Relaxed structures: Amm2 BaTiO3(010) on Pna21 CdP2(100)

4 cells of BaTiO3(010) on 3 of CdP2(100), with [001] along [010]; the film is strained by −2.4% and −4.9% in the plane and +1.9% along its normal. The learned potential PET-MAD placed the film on the substrate, for up to three pairs of terminations. DFT then relaxed up to 6 Å on each side of the interface, with the rest of the substrate held and the rest of the film rigid, and the same atoms of each slab alone.

The interface (28 Ba, 24 Cd, 84 O, 48 P and 28 Ti atoms), relaxed in r2SCAN+rVV10:
212
Lattice="0 5.4024 0 -15.5102 0 0 0 0 53.76" pbc="T T F"
P -10.988 2.498 7.302
P -5.818 2.498 7.302
P -0.648 2.498 7.302
Cd -12.715 0.645 7.588
Cd -7.545 0.645 7.588
Cd -2.375 0.645 7.588
P -12.099 3.843 8.595
P -6.929 3.843 8.595
P -1.759 3.843 8.595
P -14.8 1.497 8.747
P -9.63 1.497 8.747
P -4.46 1.497 8.747
P -13.722 3.017 9.853
P -8.552 3.017 9.853
P -3.382 3.017 9.853
Cd -15.496 4.845 10.193
Cd -10.326 4.845 10.193
Cd -5.156 4.845 10.193
Cd -12.922 2.16 12.086
Cd -7.752 2.16 12.086
Cd -2.582 2.16 12.086
P -11.135 0.318 12.421
P -5.965 0.318 12.421
P -0.795 0.318 12.421
P -12.153 4.176 13.545
P -6.983 4.176 13.545
P -1.813 4.176 13.545
P -14.738 1.226 13.669
P -9.568 1.226 13.669
P -4.398 1.226 13.669
P -13.72 5.085 14.793
P -8.55 5.085 14.793
P -3.38 5.085 14.793
Cd -15.507 3.242 15.128
Cd -10.337 3.242 15.128
Cd -5.167 3.242 15.128
Cd -12.922 0.541 17.046
Cd -7.752 0.541 17.046
Cd -2.582 0.541 17.046
P -11.135 2.384 17.381
P -5.965 2.384 17.381
P -0.795 2.384 17.381
P -12.153 3.927 18.505
P -6.983 3.927 18.505
P -1.813 3.927 18.505
P -14.738 1.475 18.629
P -9.568 1.475 18.629
P -4.398 1.475 18.629
P -13.72 3.019 19.753
P -8.55 3.019 19.753
P -3.38 3.019 19.753
Cd -15.507 4.861 20.088
Cd -10.337 4.861 20.088
Cd -5.167 4.861 20.088
Cd -2.491 2.108 21.937
Cd -7.734 2.164 21.977
Cd -12.979 2.164 22.058
P -5.971 0.323 22.306
P -11.228 0.262 22.35
P -0.707 0.304 22.371
P -7.03 4.216 23.445
P -1.825 4.165 23.376
P -9.585 1.198 23.491
P -4.317 1.18 23.491
P -12.21 4.154 23.577
P -14.697 1.179 23.73
Cd -10.117 3.332 24.747
Cd -5.041 3.275 24.716
P -3.27 5.138 24.72
P -8.455 5.281 24.774
P -13.699 5.086 24.943
Cd -0.041 3.253 24.96
O -1.494 2.629 26.637
O -13.317 2.536 26.687
O -9.391 2.509 26.716
O -5.494 2.52 26.737
Ba -11.367 1.07 27.31
Ba -7.445 1.124 27.695
Ba -3.508 1.139 27.653
Ba -15.17 1.109 27.788
O -11.305 3.929 27.899
Ti -13.241 3.676 28.021
O -7.43 3.929 28.003
O -3.55 3.919 27.99
O -15.186 3.963 28.027
Ti -9.38 3.682 28.095
Ti -5.494 3.688 28.127
Ti -1.616 3.69 28.085
O -13.202 5.286 29.336
O -9.405 5.281 29.313
O -5.471 5.288 29.308
O -1.629 5.261 29.338
O -13.236 2.51 29.425
O -9.371 2.513 29.45
O -1.624 2.474 29.408
O -5.487 2.511 29.466
O -15.189 1.113 30.808
Ti -13.223 1.08 30.789
Ti -9.39 1.076 30.811
O -7.425 1.103 30.819
Ti -5.493 1.077 30.833
O -3.553 1.111 30.848
Ti -1.608 1.075 30.831
Ba -15.166 3.807 30.845
Ba -11.321 3.811 30.835
O -11.3 1.121 30.885
Ba -7.442 3.806 30.86
Ba -3.542 3.808 30.851
O -5.492 2.446 32.265
O -13.252 2.461 32.268
O -9.355 2.453 32.264
O -1.61 2.452 32.253
O -9.363 5.146 32.253
O -5.489 5.14 32.253
O -1.609 5.146 32.257
O -13.252 5.153 32.257
Ba -15.183 1.106 33.698
Ba -11.306 1.106 33.698
Ba -7.428 1.106 33.698
Ba -3.551 1.106 33.698
O -15.183 3.762 33.698
O -11.305 3.762 33.698
O -7.428 3.762 33.698
O -3.55 3.762 33.698
Ti -13.246 3.86 33.698
Ti -9.368 3.86 33.698
Ti -5.49 3.86 33.698
Ti -1.613 3.86 33.698
O -13.244 5.106 35.115
O -9.366 5.106 35.115
O -5.489 5.106 35.115
O -1.611 5.106 35.115
O -13.244 2.406 35.167
O -9.367 2.406 35.167
O -5.489 2.406 35.167
O -1.612 2.406 35.167
O -15.183 1.061 36.585
O -11.305 1.061 36.585
O -7.428 1.061 36.585
O -3.55 1.061 36.585
Ti -13.246 1.159 36.585
Ti -9.368 1.159 36.585
Ti -5.49 1.159 36.585
Ti -1.613 1.159 36.585
Ba -15.183 3.808 36.585
Ba -11.306 3.808 36.585
Ba -7.428 3.808 36.585
Ba -3.551 3.808 36.585
O -13.244 2.405 38.002
O -9.366 2.405 38.002
O -5.489 2.405 38.002
O -1.611 2.405 38.002
O -13.244 5.107 38.053
O -9.367 5.107 38.053
O -5.489 5.107 38.053
O -1.612 5.107 38.053
Ba -15.183 1.106 39.471
Ba -11.306 1.106 39.471
Ba -7.428 1.106 39.471
Ba -3.551 1.106 39.471
O -15.183 3.762 39.472
O -11.305 3.762 39.472
O -7.428 3.762 39.472
O -3.55 3.762 39.472
Ti -13.246 3.86 39.472
Ti -9.368 3.86 39.472
Ti -5.49 3.86 39.472
Ti -1.613 3.86 39.472
O -13.244 2.406 40.94
O -9.367 2.406 40.94
O -5.489 2.406 40.94
O -1.612 2.406 40.94
O -13.244 5.106 40.889
O -9.366 5.106 40.889
O -5.489 5.106 40.889
O -1.611 5.106 40.889
Ba -15.182 3.761 42.328
Ba -11.305 3.761 42.328
Ba -7.427 3.761 42.328
Ba -3.55 3.761 42.328
Ti -13.245 1.027 42.361
Ti -9.367 1.027 42.361
Ti -5.49 1.027 42.361
Ti -1.612 1.027 42.361
O -15.183 1.061 42.353
O -11.305 1.061 42.353
O -7.428 1.061 42.353
O -3.55 1.061 42.353
O -13.243 2.44 43.758
O -9.366 2.44 43.758
O -5.488 2.44 43.758
O -1.611 2.44 43.758
O -13.245 5.2 43.82
O -9.367 5.2 43.82
O -5.49 5.2 43.82
O -1.612 5.2 43.82
Ti -13.242 3.584 45.154
Ti -9.365 3.584 45.154
Ti -5.487 3.584 45.154
Ti -1.609 3.584 45.154
O -15.182 3.909 45.276
O -11.305 3.909 45.276
O -7.427 3.909 45.276
O -3.55 3.909 45.276
Ba -15.182 1.067 45.414
Ba -11.304 1.067 45.414
Ba -7.426 1.067 45.414
Ba -3.549 1.067 45.414
O -13.244 2.403 46.455
O -9.366 2.403 46.455
O -5.489 2.403 46.455
O -1.611 2.403 46.455

The strained slab of Amm2 BaTiO3(010) alone (28 Ba, 84 O and 28 Ti atoms), relaxed in r2SCAN+rVV10:
140
Lattice="0 5.4024 0 -15.5102 0 0 0 0 33.6" pbc="T T F"
O -13.247 2.439 6.943
O -9.37 2.439 6.943
O -5.492 2.439 6.943
O -1.614 2.439 6.943
Ba -15.186 1.112 7.98
Ba -11.309 1.112 7.98
Ba -7.431 1.112 7.98
Ba -3.554 1.112 7.98
O -15.186 3.95 8.119
O -11.308 3.95 8.119
O -7.431 3.95 8.119
O -3.553 3.95 8.119
Ti -13.248 3.627 8.233
Ti -9.37 3.627 8.233
Ti -5.492 3.627 8.233
Ti -1.615 3.627 8.233
O -13.247 2.489 9.641
O -9.369 2.489 9.641
O -5.492 2.489 9.641
O -1.614 2.489 9.641
O -13.247 5.249 9.557
O -9.369 5.249 9.557
O -5.492 5.249 9.557
O -1.614 5.249 9.557
O -15.185 1.109 11.033
Ti -13.251 1.058 11.029
O -11.307 1.109 11.033
Ti -9.374 1.058 11.029
O -7.43 1.109 11.033
Ti -5.496 1.058 11.029
O -3.552 1.109 11.033
Ti -1.619 1.058 11.029
Ba -15.187 3.797 11.05
Ba -11.31 3.797 11.05
Ba -7.432 3.797 11.05
Ba -3.555 3.797 11.05
O -13.247 2.445 12.475
O -9.37 2.445 12.475
O -5.492 2.445 12.475
O -1.614 2.445 12.475
O -13.247 5.141 12.467
O -9.37 5.141 12.467
O -5.492 5.141 12.467
O -1.615 5.141 12.467
Ba -15.187 1.096 13.909
Ba -11.309 1.096 13.909
Ba -7.431 1.096 13.909
Ba -3.554 1.096 13.909
O -15.186 3.752 13.909
Ti -13.249 3.85 13.909
O -11.309 3.752 13.909
Ti -9.371 3.85 13.909
O -7.431 3.752 13.909
Ti -5.494 3.85 13.909
O -3.553 3.752 13.909
Ti -1.616 3.85 13.909
O -13.247 5.096 15.326
O -9.37 5.096 15.326
O -5.492 5.096 15.326
O -1.614 5.096 15.326
O -13.248 2.395 15.378
O -9.37 2.395 15.378
O -5.492 2.395 15.378
O -1.615 2.395 15.378
O -15.186 1.051 16.796
Ti -13.249 1.149 16.796
O -11.309 1.051 16.796
Ti -9.371 1.149 16.796
O -7.431 1.051 16.796
Ti -5.494 1.149 16.796
O -3.553 1.051 16.796
Ti -1.616 1.149 16.796
Ba -15.187 3.797 16.796
Ba -11.309 3.797 16.796
Ba -7.431 3.797 16.796
Ba -3.554 3.797 16.796
O -13.247 2.395 18.213
O -9.37 2.395 18.213
O -5.492 2.395 18.213
O -1.614 2.395 18.213
O -13.248 5.097 18.264
O -9.37 5.097 18.264
O -5.492 5.097 18.264
O -1.615 5.097 18.264
Ba -15.187 1.096 19.682
Ba -11.309 1.096 19.682
Ba -7.431 1.096 19.682
Ba -3.554 1.096 19.682
O -15.186 3.752 19.682
Ti -13.249 3.85 19.683
O -11.309 3.752 19.682
Ti -9.371 3.85 19.683
O -7.431 3.752 19.682
Ti -5.494 3.85 19.683
O -3.553 3.752 19.682
Ti -1.616 3.85 19.683
O -13.247 5.096 21.1
O -9.37 5.096 21.1
O -5.492 5.096 21.1
O -1.614 5.096 21.1
O -13.248 2.395 21.151
O -9.37 2.395 21.151
O -5.492 2.395 21.151
O -1.615 2.395 21.151
Ba -15.185 3.75 22.539
Ba -11.308 3.75 22.539
Ba -7.43 3.75 22.539
Ba -3.553 3.75 22.539
Ti -13.248 1.016 22.572
Ti -9.37 1.016 22.572
Ti -5.493 1.016 22.572
Ti -1.615 1.016 22.572
O -15.186 1.05 22.564
O -11.308 1.05 22.564
O -7.431 1.05 22.564
O -3.553 1.05 22.564
O -13.246 2.429 23.968
O -9.369 2.429 23.968
O -5.491 2.429 23.968
O -1.614 2.429 23.968
O -13.248 5.19 24.031
O -9.37 5.19 24.031
O -5.493 5.19 24.031
O -1.615 5.19 24.031
Ti -13.245 3.574 25.364
Ti -9.368 3.574 25.364
Ti -5.49 3.574 25.364
Ti -1.613 3.574 25.364
O -15.186 3.899 25.488
O -11.308 3.899 25.488
O -7.431 3.899 25.488
O -3.553 3.899 25.488
Ba -15.185 1.057 25.625
Ba -11.307 1.057 25.625
Ba -7.43 1.057 25.625
Ba -3.552 1.057 25.625
O -13.247 2.392 26.666
O -9.37 2.392 26.666
O -5.492 2.392 26.666
O -1.615 2.392 26.666
